Relaxed structures: LiInOTe

Biaxial strain was applied to LiInOTe in the (001) plane. Positive strain is tensile. Indices refer to the conventional cell of the ordered crystal (Pmm2). The atoms and the rest of the lattice relaxed, so that the only stress is the imposed one.

LiInOTe (Pmm2), -1.6% biaxial strain in the (001) plane, relaxed in LDA (VASP):
{"group": "Pmm2", "cell": {"a": 3.648, "b": 3.997, "c": 5.504}, "sites": [["In", "1d", 0.5, 0.5, 0.2388], ["Li", "1a", 0, 0, 0.535], ["O", "1b", 0, 0.5, 0.4312], ["Te", "1c", 0.5, 0, 0.9024]]}

LiInOTe (Pmm2), -0.8% biaxial strain in the (001) plane, relaxed in LDA (VASP):
{"group": "Pmm2", "cell": {"a": 3.678, "b": 4.029, "c": 5.421}, "sites": [["In", "1d", 0.5, 0.5, 0.2407], ["Li", "1a", 0, 0, 0.5327], ["O", "1b", 0, 0.5, 0.4319], ["Te", "1c", 0.5, 0, 0.902]]}

LiInOTe (Pmm2), +0.8% biaxial strain in the (001) plane, relaxed in LDA (VASP):
{"group": "Pmm2", "cell": {"a": 3.737, "b": 4.094, "c": 5.227}, "sites": [["In", "1d", 0.5, 0.5, 0.2455], ["Li", "1a", 0, 0, 0.5267], ["O", "1b", 0, 0.5, 0.4345], ["Te", "1c", 0.5, 0, 0.9006]]}

LiInOTe (Pmm2), +1.6% biaxial strain in the (001) plane, relaxed in LDA (VASP):
{"group": "Pmm2", "cell": {"a": 3.767, "b": 4.127, "c": 5.122}, "sites": [["In", "1d", 0.5, 0.5, 0.2485], ["Li", "1a", 0, 0, 0.5228], ["O", "1b", 0, 0.5, 0.4362], ["Te", "1c", 0.5, 0, 0.8999]]}

LiInOTe (Pmm2), +1.6% biaxial strain in the (001) plane, other dimensions held, relaxed in LDA (VASP):
{"group": "Pmm2", "cell": {"a": 3.767, "b": 4.127, "c": 5.322}, "sites": [["In", "1d", 0.5, 0.5, 0.244], ["Li", "1a", 0, 0, 0.5296], ["O", "1b", 0, 0.5, 0.4289], ["Te", "1c", 0.5, 0, 0.9048]]}
